Relaxed crystal structures

Ba2LuAuO4 (P4/mmm), relaxed in r2SCAN:
{"group": "P4/mmm", "cell": {"a": 4.283, "c": 8.453}, "sites": [["Au", "1a", 0, 0, 0], ["Ba", "2h", 0.5, 0.5, 0.2783], ["Lu", "1b", 0, 0, 0.5], ["O", "2e", 0, 0.5, 0.5], ["O", "2g", 0, 0, 0.2354]]}

Ra2CuScO4 (P4/mmm), relaxed in r2SCAN:
{"group": "P4/mmm", "cell": {"a": 4.203, "c": 7.981}, "sites": [["Ra", "2g", 0, 0, 0.2607], ["Cu", "1c", 0.5, 0.5, 0], ["Sc", "1d", 0.5, 0.5, 0.5], ["O", "2e", 0, 0.5, 0.5], ["O", "2h", 0.5, 0.5, 0.2246]]}

Ra2AuScO4 (P4/mmm), relaxed in r2SCAN:
{"group": "P4/mmm", "cell": {"a": 4.196, "c": 8.358}, "sites": [["Au", "1a", 0, 0, 0], ["Ra", "2h", 0.5, 0.5, 0.2691], ["Sc", "1b", 0, 0, 0.5], ["O", "2e", 0, 0.5, 0.5], ["O", "2g", 0, 0, 0.2394]]}
